Relaxed crystal structures

Sc2Se3 (Fddd), relaxed in HSE06:
{"group": "Fddd", "origin": 2, "cell": {"a": 7.725, "b": 10.875, "c": 23.063}, "sites": [["Sc", "16g", 0.125, 0.125, 0.0422], ["Sc", "16g", 0.125, 0.125, 0.3762], ["Se", "16e", 0.3702, 0.125, 0.125], ["Se", "32h", 0.1194, 0.372, 0.2064]]}

NaScSe2 (R-3m), relaxed in HSE06:
{"group": "R-3m", "cell": {"a": 3.921, "c": 20.731}, "sites": [["Na", "3a", 0, 0, 0], ["Sc", "3b", 0, 0, 0.5], ["Se", "6c", 0, 0, 0.2395]]}

ScInSe3 (R3m), relaxed in HSE06:
{"group": "R3m", "cell": {"a": 4.013, "c": 29.846}, "sites": [["Sc", "3a", 0, 0, 0.5148], ["In", "3a", 0, 0, 0.7108], ["Se", "3a", 0, 0, 0.0036], ["Se", "3a", 0, 0, 0.7954], ["Se", "3a", 0, 0, 0.2248]]}

ScAlSe3 (R3m), relaxed in HSE06:
{"group": "R3m", "cell": {"a": 3.875, "c": 29.37}, "sites": [["Sc", "3a", 0, 0, 0.5043], ["Al", "3a", 0, 0, 0.703], ["Se", "3a", 0, 0, 0.0016], ["Se", "3a", 0, 0, 0.7819], ["Se", "3a", 0, 0, 0.2172]]}

ScInSe3 (Fddd), relaxed in HSE06:
{"group": "Fddd", "origin": 2, "cell": {"a": 7.818, "b": 10.858, "c": 23.987}, "sites": [["In", "16g", 0.125, 0.125, 0.048], ["Sc", "16g", 0.125, 0.125, 0.3763], ["Se", "16e", 0.3856, 0.125, 0.125], ["Se", "32h", 0.1194, 0.3683, 0.2045]]}

ScSbSe3 (Pnma), relaxed in HSE06:
{"group": "Pnma", "cell": {"a": 9.886, "b": 3.912, "c": 14.084}, "sites": [["Sc", "4c", 0.1486, 0.25, 0.039], ["Sb", "4c", 0.0493, 0.25, 0.6448], ["Se", "4c", 0.1677, 0.25, 0.4788], ["Se", "4c", 0.2923, 0.25, 0.2073], ["Se", "4c", -0.0019, 0.25, 0.885]]}

BiScSe3 (R3m), relaxed in r2SCAN:
{"group": "R3m", "cell": {"a": 4.01, "c": 29.487}, "sites": [["Sc", "3a", 0, 0, 0.6088], ["Bi", "3a", 0, 0, 0.4036], ["Se", "3a", 0, 0, -0.0008], ["Se", "3a", 0, 0, 0.7909], ["Se", "3a", 0, 0, 0.232]]}

ScInSe2 (R-3m), relaxed in HSE06:
{"group": "R-3m", "cell": {"a": 3.923, "c": 23.075}, "sites": [["In", "3a", 0, 0, 0], ["Sc", "3b", 0, 0, 0.5], ["Se", "6c", 0, 0, 0.2323]]}

TlScSe2 (P63/mmc), relaxed in HSE06:
{"group": "P6_3/mmc", "cell": {"a": 3.95, "c": 15.486}, "sites": [["Tl", "2d", "1/3", "2/3", 0.75], ["Sc", "2a", 0, 0, 0], ["Se", "4f", "1/3", "2/3", 0.0966]]}

ScSiSe3 (R-3), relaxed in r2SCAN:
{"group": "R-3", "cell": {"a": 6.52, "c": 20.759}, "sites": [["Sc", "6c", 0, 0, 0.3335], ["Si", "6c", 0, 0, 0.0541], ["Se", "18f", 0.3392, 0.0004, 0.0825]]}

ScGeSe3 (R-3), relaxed in r2SCAN:
{"group": "R-3", "cell": {"a": 6.606, "c": 20.645}, "sites": [["Sc", "6c", 0, 0, 0.3337], ["Ge", "6c", 0, 0, 0.0569], ["Se", "18f", 0.3496, 0.0008, 0.0833]]}

BiSc3Se6 (C2/m), relaxed in HSE06:
{"group": "C2/m", "cell": {"a": 6.737, "b": 11.661, "c": 7.134, "beta": 108.7}, "sites": [["Bi", "2b", 0, 0.5, 0], ["Sc", "2c", 0, 0, 0.5], ["Sc", "4h", 0, 0.663, 0.5], ["Se", "4i", 0.2583, 0, 0.2706], ["Se", "8j", 0.256, 0.3346, 0.2765]]}

BiSc7Se12 (C2/m), relaxed in r2SCAN:
{"group": "C2/m", "cell": {"a": 6.709, "b": 11.611, "c": 13.789, "beta": 109.13}, "sites": [["Bi", "2b", 0, 0.5, 0], ["Sc", "2d", 0, 0.5, 0.5], ["Sc", "4i", 0.0039, 0, 0.26], ["Sc", "8j", 0.0078, 0.6649, 0.2596], ["Se", "4i", 0.2612, 0, 0.1407], ["Se", "8j", 0.2615, 0.3336, 0.1429], ["Se", "4i", 0.2527, 0, 0.6209], ["Se", "8j", 0.2439, 0.3368, 0.6229]]}

Sc3SbSe6 (C2/m), relaxed in HSE06:
{"group": "C2/m", "cell": {"a": 6.719, "b": 11.626, "c": 6.995, "beta": 109.01}, "sites": [["Sb", "2b", 0, 0.5, 0], ["Sc", "2c", 0, 0, 0.5], ["Sc", "4h", 0, 0.6631, 0.5], ["Se", "4i", 0.2585, 0, 0.264], ["Se", "8j", 0.253, 0.3356, 0.2703]]}

HgSc2Se4 (Fd-3m), relaxed in r2SCAN:
{"group": "Fd-3m", "origin": 2, "cell": {"a": 11.301}, "sites": [["Hg", "8a", 0.125, 0.125, 0.125], ["Sc", "16d", 0.5, 0.5, 0.5], ["Se", "32e", 0.2605, 0.2605, 0.2605]]}

BiSc3Se6 (R-3), relaxed in HSE06:
{"group": "R-3", "cell": {"a": 6.741, "c": 20.589}, "sites": [["Bi", "3b", 0, 0, 0.5], ["Sc", "3a", 0, 0, 0], ["Sc", "6c", 0, 0, 0.3254], ["Se", "18f", 0.3411, -0.0038, 0.2598]]}

PbSc2Se4 (P2/m), relaxed in HSE06:
{"group": "P2/m", "cell": {"a": 6.695, "b": 3.953, "c": 7.407, "beta": 106.64}, "sites": [["Pb", "1a", 0, 0, 0], ["Sc", "1f", 0, 0.5, 0.5], ["Sc", "1g", 0.5, 0, 0.5], ["Se", "2m", 0.7637, 0, 0.2904], ["Se", "2n", 0.2678, 0.5, 0.282]]}
